Relaxed structures from a DFT study of the bcc Mo(110) / 7.5 C atoms per nm² / CsCl-type NiAl(110) junction

They can include metastable forms and reference structures, such as a clean host or a free molecule. Learned potentials proposed many of the starting structures, and made any amorphous part.

The stack (30 Al, 5 C, 45 Mo and 30 Ni atoms), relaxed in r2SCAN under constraints:
110
Lattice="8.3886 0 0 -2.7962 7.9089 0 0 0 33" pbc="T T F"
Mo 0.932 1.318 6.5
Mo 3.728 1.318 6.5
Mo 6.524 1.318 6.5
Mo 0 3.954 6.5
Mo 2.796 3.954 6.5
Mo 5.592 3.954 6.5
Mo -0.932 6.591 6.5
Mo 1.864 6.591 6.5
Mo 4.66 6.591 6.5
Mo 0 0 8.679
Mo 2.796 0 8.679
Mo 5.592 0 8.679
Mo -0.932 2.636 8.679
Mo 1.864 2.636 8.679
Mo 4.66 2.636 8.679
Mo -1.864 5.273 8.679
Mo 0.932 5.273 8.679
Mo 3.728 5.273 8.679
Mo 6.519 1.327 10.819
Mo 5.581 3.968 10.845
Mo 4.639 6.587 10.837
Mo 0.949 1.32 10.877
Mo 3.699 1.332 10.851
Mo 2.804 3.938 10.903
Mo 0.024 3.957 10.87
Mo -0.917 6.597 10.866
Mo 1.873 6.558 10.88
Mo 5.463 0.111 12.926
Mo -0.956 2.739 13.01
Mo -1.881 5.353 12.996
Mo 8.293 0.058 13.056
Mo 4.69 2.66 13.068
Mo 3.776 5.273 13.149
Mo 0.039 7.813 13.09
Mo 1.94 2.523 13.176
Mo 1.011 5.136 13.176
C 0.249 1.689 14.346
C -0.676 4.321 14.322
C -1.551 6.985 14.3
C 3.933 7.138 14.25
Mo 5.857 3.751 15.337
Mo 6.828 1.05 15.353
Mo 4.084 1.505 15.385
Mo 2.996 3.96 15.416
Mo 2.236 6.647 15.379
Mo 1.487 0.639 15.647
Mo 0.457 3.264 15.632
Mo -0.444 5.912 15.637
Mo 5.19 6.264 15.553
C 0.618 7.646 16.289
Ni 5.098 0.363 17.602
Ni 3.32 5.656 17.633
Al 6.533 2.385 17.687
Ni 4.234 3.052 17.66
Al 4.652 7.686 17.738
Ni 0.439 1.717 17.823
Ni -0.471 4.356 17.844
Al 5.641 4.997 17.814
Al 2.803 1.119 17.908
Al 1.886 3.695 17.864
Al 0.971 6.269 17.918
Ni -1.456 7.002 17.856
Ni 7.02 1.068 19.83
Al 4.703 1.723 19.783
Ni 6.088 3.683 19.829
Al 3.77 4.369 19.797
Al 2.835 6.996 19.787
Al 0.961 0.419 19.882
Ni 2.381 2.408 19.924
Al 0.03 3.04 19.87
Ni 1.449 5.011 19.927
Al -0.905 5.683 19.884
Ni 5.148 6.354 19.85
Ni 0.51 7.663 19.893
Ni 5.177 0.413 21.872
Al 2.845 1.069 21.924
Ni 0.506 1.73 21.943
Al 6.562 2.385 21.899
Ni 4.245 3.049 21.881
Al 1.911 3.709 21.936
Ni -0.434 4.36 21.933
Al 5.628 5.022 21.898
Ni 3.309 5.689 21.887
Al 0.973 6.347 21.925
Ni -1.367 7.002 21.937
Al 4.695 7.664 21.902
Al 0.968 0.41 23.962
Ni 7.027 1.069 23.962
Al 4.697 1.728 23.962
Ni 2.366 2.387 23.962
Al 0.036 3.046 23.962
Ni 6.095 3.705 23.962
Al 3.764 4.364 23.962
Ni 1.434 5.023 23.962
Al -0.896 5.682 23.962
Ni 5.163 6.341 23.962
Al 2.832 7 23.962
Ni 0.502 7.659 23.962
Ni 5.163 0.41 26.017
Al 2.832 1.069 26.017
Ni 0.502 1.728 26.017
Al 6.561 2.387 26.017
Ni 4.23 3.046 26.017
Al 1.9 3.705 26.017
Ni -0.43 4.364 26.017
Al 5.629 5.023 26.017
Ni 3.298 5.682 26.017
Al 0.968 6.341 26.017
Ni -1.362 7 26.017
Al 4.697 7.659 26.017

The stack (30 Al, 5 C, 45 Mo and 30 Ni atoms), relaxed in r2SCAN under constraints:
110
Lattice="8.3886 0 0 -2.7962 7.9089 0 0 0 33" pbc="T T F"
Mo 0.932 1.318 6.5
Mo 3.728 1.318 6.5
Mo 6.524 1.318 6.5
Mo 0 3.954 6.5
Mo 2.796 3.954 6.5
Mo 5.592 3.954 6.5
Mo -0.932 6.591 6.5
Mo 1.864 6.591 6.5
Mo 4.66 6.591 6.5
Mo 0 0 8.679
Mo 2.796 0 8.679
Mo 5.592 0 8.679
Mo -0.932 2.636 8.679
Mo 1.864 2.636 8.679
Mo 4.66 2.636 8.679
Mo -1.864 5.273 8.679
Mo 0.932 5.273 8.679
Mo 3.728 5.273 8.679
Mo 6.541 1.302 10.824
Mo 5.57 3.98 10.805
Mo 0.934 1.335 10.896
Mo 3.713 1.285 10.878
Mo 2.777 3.921 10.867
Mo 0.02 3.998 10.864
Mo -0.935 6.627 10.911
Mo 1.856 6.566 10.865
Mo 4.684 6.591 10.85
Mo 7.315 2.809 12.864
Mo 4.7 2.447 13.005
Mo 3.799 5.057 12.996
Mo 2.91 7.699 13.012
Mo -1.874 5.334 13.095
Mo 0.048 0.063 13.152
Mo 2.816 0.054 13.183
Mo 1.789 2.665 13.248
Mo 0.913 5.366 13.159
C 4.568 0.859 14.331
C 0.008 1.978 14.312
C 2.675 6.093 14.334
C 3.547 3.49 14.357
Mo 6.486 1.46 15.198
Mo 5.463 4.082 15.276
Mo 4.612 6.636 15.297
Mo -0.15 3.795 15.368
Mo -1.03 6.306 15.454
Mo 2.363 4.533 15.636
Mo 0.889 0.832 15.664
Mo 3.475 1.907 15.697
Mo 1.661 7.227 15.685
C 2.726 0.105 16.528
Al 5.551 2.569 17.606
Ni -1.41 4.571 17.647
Al 3.688 7.898 17.609
Ni -0.484 1.956 17.656
Al 4.662 5.242 17.664
Ni -2.382 7.203 17.791
Ni 3.289 3.322 17.9
Al 0.941 3.912 17.855
Ni 2.387 5.89 17.92
Al 0.028 6.463 17.945
Ni 4.118 0.592 17.986
Al 1.852 1.36 18.029
Al -0.047 0.632 19.827
Ni 6.026 1.279 19.757
Al -0.976 3.248 19.778
Ni 5.121 3.924 19.791
Al -1.888 5.881 19.823
Ni 4.191 6.562 19.806
Al 3.709 1.961 19.936
Al 2.787 4.582 19.928
Al 1.853 7.199 19.939
Ni 1.342 2.631 19.974
Ni 0.437 5.2 19.952
Ni -0.5 7.858 19.951
Ni -0.503 1.945 21.901
Al 5.57 2.595 21.893
Ni -1.436 4.56 21.888
Al 4.645 5.236 21.905
Ni -2.363 7.209 21.893
Al 3.708 7.88 21.9
Ni 4.17 0.62 21.975
Al 1.83 1.278 21.959
Ni 3.241 3.262 21.978
Al 0.898 3.92 21.974
Ni 2.32 5.897 21.976
Al -0.033 6.544 21.959
Al -0.027 0.621 23.987
Ni 6.032 1.28 23.987
Al 3.702 1.939 23.987
Ni 1.371 2.599 23.987
Al -0.959 3.258 23.987
Ni 5.1 3.917 23.987
Al 2.769 4.576 23.987
Ni 0.439 5.235 23.987
Al -1.891 5.894 23.987
Ni 4.168 6.553 23.987
Al 1.837 7.212 23.987
Ni -0.493 7.871 23.987
Ni 4.168 0.621 26.042
Al 1.837 1.28 26.042
Ni -0.493 1.939 26.042
Al 5.566 2.599 26.042
Ni 3.236 3.258 26.042
Al 0.905 3.917 26.042
Ni -1.425 4.576 26.042
Al 4.634 5.235 26.042
Ni 2.303 5.894 26.042
Al -0.027 6.553 26.042
Ni -2.357 7.212 26.042
Al 3.702 7.871 26.042

The stack (30 Al, 5 C, 45 Mo and 30 Ni atoms), relaxed in r2SCAN under constraints:
110
Lattice="8.3886 0 0 -2.7962 7.9089 0 0 0 33" pbc="T T F"
Mo 0.932 1.318 6.5
Mo 3.728 1.318 6.5
Mo 6.524 1.318 6.5
Mo 0 3.954 6.5
Mo 2.796 3.954 6.5
Mo 5.592 3.954 6.5
Mo -0.932 6.591 6.5
Mo 1.864 6.591 6.5
Mo 4.66 6.591 6.5
Mo 0 0 8.679
Mo 2.796 0 8.679
Mo 5.592 0 8.679
Mo -0.932 2.636 8.679
Mo 1.864 2.636 8.679
Mo 4.66 2.636 8.679
Mo -1.864 5.273 8.679
Mo 0.932 5.273 8.679
Mo 3.728 5.273 8.679
Mo 6.498 1.322 10.829
Mo 5.595 3.961 10.796
Mo 4.701 6.58 10.836
Mo 0.95 1.345 10.875
Mo 3.723 1.295 10.897
Mo 2.783 3.92 10.88
Mo 0.014 3.99 10.874
Mo -0.925 6.613 10.917
Mo 1.849 6.561 10.862
Mo 7.318 2.792 12.914
Mo 3.87 5.113 12.931
Mo -0.064 0.197 13.035
Mo 2.88 7.699 12.988
Mo 4.635 2.591 13.089
Mo -1.804 5.326 13.128
Mo 2.793 0.004 13.233
Mo 1.788 2.64 13.176
Mo 1.005 5.254 13.201
C 4.573 0.849 14.3
C 0.057 1.847 14.333
C 2.733 6.089 14.333
C -1.747 7.033 14.362
Mo 6.511 1.357 15.214
Mo 4.651 6.567 15.237
Mo 5.504 3.981 15.282
Mo -0.01 3.56 15.484
Mo 2.769 4.412 15.531
Mo 1.642 7.182 15.623
Mo 1.186 0.787 15.662
Mo 3.616 1.981 15.67
Mo -0.648 6.047 15.75
C 1.688 2.731 16.429
Al 7.255 0.162 17.584
Al 6.327 2.764 17.622
Ni 4.919 0.815 17.746
Al 5.334 5.418 17.658
Ni 3.018 6.116 17.697
Ni 4.024 3.453 17.84
Ni 0.295 2.16 17.856
Al 1.578 4.206 17.932
Ni -0.781 4.74 17.948
Ni -1.682 7.348 17.917
Al 2.575 1.41 18.014
Al 0.65 6.744 18.015
Ni 6.764 1.465 19.744
Ni 5.81 4.096 19.827
Al 3.495 4.783 19.848
Ni 4.872 6.742 19.794
Al 2.574 7.411 19.841
Al 0.686 0.806 19.916
Al 4.447 2.118 19.871
Al -0.24 3.431 19.923
Ni 3.03 0.14 20.029
Ni 2.106 2.805 19.951
Ni 1.161 5.429 20.003
Al -1.192 6.075 19.95
Al 7.217 0.156 21.904
Ni 4.893 0.806 21.948
Al 6.289 2.774 21.913
Ni 3.981 3.455 21.924
Al 5.353 5.428 21.922
Ni 3.041 6.093 21.925
Al 2.565 1.485 21.984
Ni 0.226 2.125 21.976
Al 1.64 4.104 21.983
Ni -0.713 4.752 21.983
Al 0.701 6.736 22
Ni -1.64 7.407 21.992
Ni 3.031 0.152 24.007
Al 0.701 0.811 24.007
Ni 6.76 1.47 24.007
Al 4.429 2.129 24.007
Ni 2.099 2.788 24.007
Al -0.231 3.447 24.007
Ni 5.828 4.107 24.007
Al 3.497 4.766 24.007
Ni 1.167 5.425 24.007
Al -1.163 6.084 24.007
Ni 4.896 6.743 24.007
Al 2.565 7.402 24.007
Al 7.226 0.152 26.062
Ni 4.896 0.811 26.062
Al 2.565 1.47 26.062
Ni 0.235 2.129 26.062
Al 6.294 2.788 26.062
Ni 3.963 3.447 26.062
Al 1.633 4.107 26.062
Ni -0.697 4.766 26.062
Al 5.362 5.425 26.062
Ni 3.031 6.084 26.062
Al 0.701 6.743 26.062
Ni -1.629 7.402 26.062

The stack (30 Al, 5 C, 45 Mo and 30 Ni atoms), relaxed in r2SCAN under constraints:
110
Lattice="8.3886 0 0 -2.7962 7.9089 0 0 0 33" pbc="T T F"
Mo 0.932 1.318 6.5
Mo 3.728 1.318 6.5
Mo 6.524 1.318 6.5
Mo 0 3.954 6.5
Mo 2.796 3.954 6.5
Mo 5.592 3.954 6.5
Mo -0.932 6.591 6.5
Mo 1.864 6.591 6.5
Mo 4.66 6.591 6.5
Mo 0 0 8.679
Mo 2.796 0 8.679
Mo 5.592 0 8.679
Mo -0.932 2.636 8.679
Mo 1.864 2.636 8.679
Mo 4.66 2.636 8.679
Mo -1.864 5.273 8.679
Mo 0.932 5.273 8.679
Mo 3.728 5.273 8.679
Mo 6.503 1.343 10.805
Mo 4.674 6.576 10.828
Mo 0.952 1.349 10.872
Mo 3.72 1.302 10.877
Mo 2.793 3.931 10.862
Mo 0.006 3.984 10.896
Mo 5.613 3.961 10.859
Mo -0.93 6.607 10.89
Mo 1.849 6.573 10.869
Mo 8.257 0.128 12.893
Mo 4.739 2.472 13.037
Mo 7.445 2.665 13.05
Mo 3.802 5.091 13.003
Mo 2.838 7.726 13.01
Mo 1.848 2.723 13.15
Mo -1.827 5.314 13.143
Mo 0.947 5.311 13.128
Mo 2.754 0.062 13.23
C -1.804 7.187 14.335
C 4.494 0.881 14.359
C 3.538 3.505 14.377
C 2.711 6.165 14.37
Mo 4.666 6.69 15.244
Mo 0.852 1.113 15.332
Mo 6.451 1.429 15.263
Mo -0.065 3.689 15.35
Mo 5.368 4.101 15.329
Mo 3.313 1.908 15.648
Mo 2.357 4.603 15.644
Mo -0.651 6.174 15.584
Mo 1.64 7.253 15.727
C 6.768 3.074 16.479
Ni -0.488 1.982 17.631
Ni -2.305 7.265 17.637
Ni -1.426 4.637 17.661
Al 4.615 5.329 17.693
Al 3.721 7.892 17.672
Al 1.872 1.346 17.851
Al 5.436 2.616 17.858
Ni 3.246 3.382 17.898
Al 0.931 4.005 17.881
Ni 4.221 0.669 17.97
Ni 2.343 5.955 17.951
Al 0.036 6.638 18.001
Al -0.024 0.681 19.777
Al -0.967 3.314 19.828
Ni 5.106 4.007 19.845
Al -1.889 5.959 19.806
Ni 4.192 6.624 19.838
Ni 2.292 0.042 19.943
Ni 6.054 1.327 19.855
Al 3.697 2.016 19.939
Ni 1.355 2.661 19.912
Al 2.777 4.642 19.944
Ni 0.437 5.274 19.977
Al 1.853 7.268 19.962
Al 6.501 0.02 21.931
Ni -0.509 1.986 21.892
Al 5.57 2.664 21.925
Ni -1.436 4.637 21.903
Al 4.639 5.304 21.929
Ni -2.367 7.278 21.89
Ni 4.169 0.69 21.984
Al 1.824 1.346 21.96
Ni 3.243 3.324 21.985
Al 0.892 3.962 21.969
Ni 2.301 5.95 21.997
Al -0.041 6.616 21.966
Ni 2.295 0.022 23.998
Al -0.035 0.681 23.998
Ni 6.023 1.34 23.998
Al 3.693 1.999 23.998
Ni 1.363 2.658 23.998
Al -0.968 3.318 23.998
Ni 5.091 3.977 23.998
Al 2.761 4.636 23.998
Ni 0.431 5.295 23.998
Al -1.9 5.954 23.998
Ni 4.159 6.613 23.998
Al 1.829 7.272 23.998
Al 6.489 0.022 26.053
Ni 4.159 0.681 26.053
Al 1.829 1.34 26.053
Ni -0.501 1.999 26.053
Al 5.557 2.658 26.053
Ni 3.227 3.318 26.053
Al 0.897 3.977 26.053
Ni -1.434 4.636 26.053
Al 4.625 5.295 26.053
Ni 2.295 5.954 26.053
Al -0.035 6.613 26.053
Ni -2.366 7.272 26.053

The stack (30 Al, 5 C, 44 Mo and 30 Ni atoms), relaxed in r2SCAN under constraints:
109
Lattice="8.3886 0 0 -2.7962 7.9089 0 0 0 33" pbc="T T F"
Mo 0.932 1.318 6.5
Mo 3.728 1.318 6.5
Mo 6.524 1.318 6.5
Mo 0 3.954 6.5
Mo 2.796 3.954 6.5
Mo 5.592 3.954 6.5
Mo -0.932 6.591 6.5
Mo 1.864 6.591 6.5
Mo 4.66 6.591 6.5
Mo 0 0 8.679
Mo 2.796 0 8.679
Mo 5.592 0 8.679
Mo -0.932 2.636 8.679
Mo 1.864 2.636 8.679
Mo 4.66 2.636 8.679
Mo -1.864 5.273 8.679
Mo 0.932 5.273 8.679
Mo 3.728 5.273 8.679
Mo 3.695 1.327 10.837
Mo -0.011 3.946 10.845
Mo 2.808 3.965 10.836
Mo 1.874 6.613 10.847
Mo 0.947 1.305 10.881
Mo 6.548 1.305 10.887
Mo 5.599 3.938 10.868
Mo -0.972 6.604 10.866
Mo 4.682 6.587 10.879
Mo 0.83 5.397 12.942
Mo 5.57 0.051 13.005
Mo 1.82 2.807 13.015
Mo 2.825 0.04 13.08
Mo 4.676 2.531 13.059
Mo -0.832 2.586 13.102
Mo -1.821 5.177 13.071
Mo 3.706 5.308 13.078
Mo 5.577 7.814 13.25
C 5 4.199 14.31
C 2.124 4.544 14.304
C 2.946 1.727 14.351
C 3.991 7.055 14.418
Mo 1.146 1.226 15.341
Mo 0.384 4.014 15.345
Mo -0.663 6.559 15.309
Mo 6.256 3.029 15.447
Mo 2.313 6.342 15.422
Mo 3.364 3.438 15.502
Mo 5.223 5.845 15.525
Mo 4.282 0.851 15.604
C -1.353 4.807 16.421
Al 2.423 0.265 17.63
Al 1.526 2.868 17.62
Ni 2.891 4.888 17.635
Al 6.114 1.508 17.664
Al 5.218 4.191 17.726
Al 0.534 5.518 17.651
Al 4.192 6.878 17.737
Ni 0.071 0.895 17.752
Ni 3.827 2.245 17.812
Ni -0.8 3.429 17.763
Ni -1.84 6.266 17.777
Ni 1.905 7.479 17.832
Ni 0.992 4.175 19.714
Ni 0.057 6.835 19.722
Ni 6.61 0.25 19.787
Al 4.275 0.908 19.819
Ni 1.958 1.576 19.769
Al -0.377 2.206 19.804
Ni 5.691 2.885 19.769
Al 3.342 3.567 19.784
Al -1.311 4.857 19.785
Ni 4.763 5.532 19.776
Al 2.404 6.154 19.797
Al -2.247 7.516 19.81
Al 2.422 0.245 21.829
Ni 0.089 0.909 21.849
Al 6.14 1.568 21.842
Al 1.479 2.892 21.825
Ni -0.858 3.542 21.848
Al 5.211 4.205 21.831
Al 0.553 5.517 21.812
Ni -1.766 6.18 21.846
Al 4.284 6.835 21.84
Ni 3.806 2.23 21.858
Ni 2.881 4.861 21.852
Ni 1.959 7.495 21.855
Ni 6.612 0.249 23.891
Al 4.282 0.908 23.891
Ni 1.952 1.567 23.891
Al -0.378 2.226 23.891
Ni 5.68 2.885 23.891
Al 3.35 3.544 23.891
Ni 1.02 4.203 23.891
Al -1.31 4.862 23.891
Ni 4.748 5.522 23.891
Al 2.418 6.181 23.891
Ni 0.088 6.84 23.891
Al -2.243 7.499 23.891
Al 2.418 0.249 25.946
Ni 0.088 0.908 25.946
Al 6.146 1.567 25.946
Ni 3.816 2.226 25.946
Al 1.486 2.885 25.946
Ni -0.844 3.544 25.946
Al 5.214 4.203 25.946
Ni 2.884 4.862 25.946
Al 0.554 5.522 25.946
Ni -1.777 6.181 25.946
Al 4.282 6.84 25.946
Ni 1.952 7.499 25.946

The stack (29 Al, 5 C, 45 Mo and 29 Ni atoms), relaxed in r2SCAN under constraints:
108
Lattice="8.3886 0 0 -2.7962 7.9089 0 0 0 33" pbc="T T F"
Mo 0.932 1.318 6.5
Mo 3.728 1.318 6.5
Mo 6.524 1.318 6.5
Mo 0 3.954 6.5
Mo 2.796 3.954 6.5
Mo 5.592 3.954 6.5
Mo -0.932 6.591 6.5
Mo 1.864 6.591 6.5
Mo 4.66 6.591 6.5
Mo 0 0 8.679
Mo 2.796 0 8.679
Mo 5.592 0 8.679
Mo -0.932 2.636 8.679
Mo 1.864 2.636 8.679
Mo 4.66 2.636 8.679
Mo -1.864 5.273 8.679
Mo 0.932 5.273 8.679
Mo 3.728 5.273 8.679
Mo 3.757 1.315 10.846
Mo 0.004 3.926 10.82
Mo 2.814 3.954 10.849
Mo -0.91 6.578 10.831
Mo 0.916 1.315 10.85
Mo 6.506 1.337 10.889
Mo 5.572 3.969 10.907
Mo 1.873 6.602 10.883
Mo 4.65 6.605 10.878
Mo 1.941 2.492 12.955
Mo 1.026 5.096 12.994
Mo -1.745 5.276 12.998
Mo -0.012 7.84 13.045
Mo 5.598 7.886 13.019
Mo 4.586 2.725 13.116
Mo 7.398 2.681 13.146
Mo 5.514 0.152 13.164
Mo 3.72 5.389 13.165
C 0.682 3.406 14.332
C -0.122 6.081 14.319
C 5.34 6.217 14.275
C 7.116 0.988 14.372
Mo 2.524 4.007 15.266
Mo 1.619 6.753 15.332
Mo 3.163 1.219 15.374
Mo 5.4 4.415 15.389
Mo 0.42 1.69 15.489
Mo -1.446 7.056 15.458
Mo 4.159 7.187 15.629
Mo 5.799 1.793 15.738
Mo -0.412 4.45 15.702
C 4.066 3.011 16.224
Ni 3.952 4.47 17.605
Al 1.557 5.095 17.624
Ni 1.269 0.528 17.713
Al 2.673 2.43 17.713
Ni 0.366 2.997 17.708
Ni 6.348 3.58 17.714
Al 5.76 6.119 17.68
Al 0.71 7.661 17.69
Al 7.274 1.117 17.795
Ni 3.054 6.99 17.794
Al 4.543 3.065 19.63
Al -0.226 4.417 19.583
Al 5.433 0.464 19.74
Ni 2.165 3.75 19.698
Al 3.575 5.688 19.744
Al -1.086 7.017 19.732
Ni 4.969 7.638 19.715
Ni 3.095 1.093 19.77
Al 0.769 1.751 19.779
Ni 5.875 5.029 19.827
Ni 1.262 6.384 19.767
Ni 6.849 2.414 19.862
Ni 1.264 0.437 21.804
Al 7.306 1.073 21.806
Ni 4.958 1.755 21.775
Al 2.638 2.425 21.786
Ni 0.301 3.084 21.785
Al 6.368 3.73 21.827
Ni 4.044 4.377 21.779
Al 1.709 5.036 21.784
Ni -0.6 5.694 21.753
Al 5.441 6.369 21.804
Ni 3.093 7.013 21.8
Al 0.777 7.682 21.811
Al 5.435 0.432 23.845
Ni 3.105 1.091 23.845
Al 0.775 1.75 23.845
Ni 6.833 2.409 23.845
Al 4.503 3.068 23.845
Ni 2.173 3.727 23.845
Al -0.158 4.386 23.845
Ni 5.901 5.045 23.845
Al 3.571 5.704 23.845
Ni 1.241 6.363 23.845
Al -1.09 7.023 23.845
Ni 4.969 7.682 23.845
Ni 1.241 0.432 25.9
Al 7.299 1.091 25.9
Ni 4.969 1.75 25.9
Al 2.639 2.409 25.9
Ni 0.308 3.068 25.9
Al 6.367 3.727 25.9
Ni 4.037 4.386 25.9
Al 1.707 5.045 25.9
Ni -0.624 5.704 25.9
Al 5.435 6.363 25.9
Ni 3.105 7.023 25.9
Al 0.775 7.682 25.9

One of the parted halves (5 C and 45 Mo atoms), relaxed in r2SCAN with the first 18 atoms held:
50
Lattice="8.3886 0 0 -2.7962 7.9089 0 0 0 33" pbc="T T F"
Mo 0.932 1.318 6.5
Mo 3.728 1.318 6.5
Mo 6.524 1.318 6.5
Mo 0 3.954 6.5
Mo 2.796 3.954 6.5
Mo 5.592 3.954 6.5
Mo -0.932 6.591 6.5
Mo 1.864 6.591 6.5
Mo 4.66 6.591 6.5
Mo 0 0 8.679
Mo 2.796 0 8.679
Mo 5.592 0 8.679
Mo -0.932 2.636 8.679
Mo 1.864 2.636 8.679
Mo 4.66 2.636 8.679
Mo -1.864 5.273 8.679
Mo 0.932 5.273 8.679
Mo 3.728 5.273 8.679
Mo 0.008 3.946 10.833
Mo 5.58 3.947 10.83
Mo 4.618 6.634 10.824
Mo 0.958 1.321 10.892
Mo 3.723 1.311 10.888
Mo 6.521 1.308 10.858
Mo 2.779 3.948 10.875
Mo -0.922 6.6 10.862
Mo 1.851 6.602 10.868
Mo 6.354 5.346 12.912
Mo 0.046 0.034 13.032
Mo -0.851 2.639 13.039
Mo 4.685 2.641 13.025
Mo 3.647 5.301 13.018
Mo 5.582 0.05 13.107
Mo 0.885 5.206 13.078
Mo 0.026 7.844 13.11
Mo 1.97 2.644 13.194
C -0.782 4.37 14.221
Mo 1.165 0.939 15.22
Mo 4.005 1.421 15.225
Mo 1.605 6.395 15.242
Mo 4.523 6.75 15.174
Mo 7.001 1.472 15.333
Mo 5.941 3.625 15.269
Mo 3.419 4.293 15.398
Mo -1.271 6.069 15.381
C 5.627 0.057 15.471
Mo 0.596 3.754 15.524
C 2.281 2.62 15.564
C -0.01 7.639 15.56
C 5.27 5.224 16.216

One of the parted halves (4 C and 45 Mo atoms), relaxed in r2SCAN with the first 18 atoms held:
49
Lattice="8.3886 0 0 -2.7962 7.9089 0 0 0 33" pbc="T T F"
Mo 0.932 1.318 6.5
Mo 3.728 1.318 6.5
Mo 6.524 1.318 6.5
Mo 0 3.954 6.5
Mo 2.796 3.954 6.5
Mo 5.592 3.954 6.5
Mo -0.932 6.591 6.5
Mo 1.864 6.591 6.5
Mo 4.66 6.591 6.5
Mo 0 0 8.679
Mo 2.796 0 8.679
Mo 5.592 0 8.679
Mo -0.932 2.636 8.679
Mo 1.864 2.636 8.679
Mo 4.66 2.636 8.679
Mo -1.864 5.273 8.679
Mo 0.932 5.273 8.679
Mo 3.728 5.273 8.679
Mo 1.848 6.598 10.84
Mo 4.663 6.596 10.827
Mo 0.943 1.319 10.881
Mo 3.709 1.327 10.869
Mo 6.531 1.327 10.857
Mo 0.004 3.937 10.877
Mo 2.788 3.944 10.867
Mo 5.598 3.937 10.852
Mo -0.933 6.588 10.863
Mo 0.009 0.004 13.016
Mo 5.536 0.005 12.986
Mo 4.698 2.661 13.041
Mo -1.847 5.255 13.046
Mo 0.922 5.282 13.033
Mo 3.703 5.313 13.025
Mo -0.863 2.579 13.093
Mo 1.911 2.687 13.121
Mo -0.025 7.895 13.096
Mo 6.306 1.017 15.215
Mo 0.886 1.122 15.208
Mo 3.73 1.596 15.161
Mo 0.466 4.033 15.235
Mo 1.68 6.632 15.153
Mo 4.553 6.705 15.155
Mo 5.947 3.642 15.308
Mo 3.339 4.379 15.409
Mo -1.277 6.158 15.354
C -0.075 7.777 15.443
C -0.739 2.453 15.535
C 2.086 2.801 15.514
C 5.256 5.219 16.252

One of the parted halves (5 C and 45 Mo atoms), relaxed in r2SCAN with the first 18 atoms held:
50
Lattice="8.3886 0 0 -2.7962 7.9089 0 0 0 33" pbc="T T F"
Mo 0.932 1.318 6.5
Mo 3.728 1.318 6.5
Mo 6.524 1.318 6.5
Mo 0 3.954 6.5
Mo 2.796 3.954 6.5
Mo 5.592 3.954 6.5
Mo -0.932 6.591 6.5
Mo 1.864 6.591 6.5
Mo 4.66 6.591 6.5
Mo 0 0 8.679
Mo 2.796 0 8.679
Mo 5.592 0 8.679
Mo -0.932 2.636 8.679
Mo 1.864 2.636 8.679
Mo 4.66 2.636 8.679
Mo -1.864 5.273 8.679
Mo 0.932 5.273 8.679
Mo 3.728 5.273 8.679
Mo 3.707 1.343 10.826
Mo -0.933 6.574 10.849
Mo 0.932 1.326 10.857
Mo 6.513 1.312 10.852
Mo 0.008 3.946 10.865
Mo 2.807 3.966 10.898
Mo 5.591 3.951 10.866
Mo 1.87 6.569 10.855
Mo 4.655 6.583 10.865
Mo 5.449 0.032 12.933
Mo 1.867 2.608 13.038
Mo -0.92 2.657 13.05
Mo -1.814 5.235 13.025
Mo -0.015 7.859 12.962
Mo 4.616 2.675 13.091
Mo 3.773 5.329 13.102
Mo 5.598 7.858 13.131
Mo 0.979 5.228 13.166
C 4.043 7.277 14.343
Mo 1.143 1.252 15.15
Mo 3.616 0.917 15.188
Mo 6.314 1.431 15.197
Mo -0.754 6.431 15.19
Mo 2.811 3.85 15.259
Mo 5.604 4.416 15.269
C 4.597 2.645 15.375
Mo -0.189 3.489 15.38
C 0.949 5.156 15.413
Mo 2.407 6.571 15.398
Mo 5.074 7.165 16.082
C 3.982 5.399 16.167
C -0.459 1.433 16.363

One of the parted halves (30 Al and 30 Ni atoms), relaxed in r2SCAN with the first 24 atoms held:
60
Lattice="8.3886 0 0 -2.7962 7.9089 0 0 0 33" pbc="T T F"
Ni 1.043 0.442 23.954
Al 7.101 1.101 23.954
Ni 4.771 1.76 23.954
Al 2.441 2.419 23.954
Ni 0.111 3.078 23.954
Al 6.169 3.737 23.954
Ni 3.839 4.396 23.954
Al 1.509 5.056 23.954
Ni -0.821 5.715 23.954
Al 5.237 6.374 23.954
Ni 2.907 7.033 23.954
Al 0.577 7.692 23.954
Al 5.237 0.442 26.009
Ni 2.907 1.101 26.009
Al 0.577 1.76 26.009
Ni 6.635 2.419 26.009
Al 4.305 3.078 26.009
Ni 1.975 3.737 26.009
Al -0.355 4.396 26.009
Ni 5.703 5.056 26.009
Al 3.373 5.715 26.009
Ni 1.043 6.374 26.009
Al -1.287 7.033 26.009
Ni 4.771 7.692 26.009
Al 5.238 0.442 17.685
Al 0.578 1.761 17.685
Al 4.306 3.079 17.685
Al -0.354 4.397 17.685
Al 3.374 5.715 17.685
Al -1.286 7.033 17.685
Ni 2.908 1.102 17.906
Ni 6.636 2.419 17.907
Ni 1.976 3.738 17.907
Ni 5.704 5.056 17.906
Ni 1.044 6.374 17.906
Ni 4.773 7.692 17.906
Al 7.102 1.101 19.846
Al 2.442 2.42 19.846
Al 6.17 3.738 19.846
Al 1.51 5.056 19.846
Al 5.238 6.374 19.846
Al 0.578 7.692 19.846
Ni 1.044 0.442 19.86
Ni 4.772 1.761 19.86
Ni 0.112 3.079 19.86
Ni 3.84 4.397 19.861
Ni -0.82 5.715 19.86
Ni 2.908 7.033 19.86
Al 5.238 0.442 21.903
Ni 2.908 1.101 21.898
Al 0.577 1.76 21.904
Ni 6.636 2.419 21.897
Al 4.306 3.078 21.903
Ni 1.975 3.738 21.897
Al -0.355 4.397 21.904
Ni 5.704 5.056 21.897
Al 3.374 5.715 21.903
Ni 1.043 6.374 21.898
Al -1.287 7.033 21.903
Ni 4.772 7.692 21.897
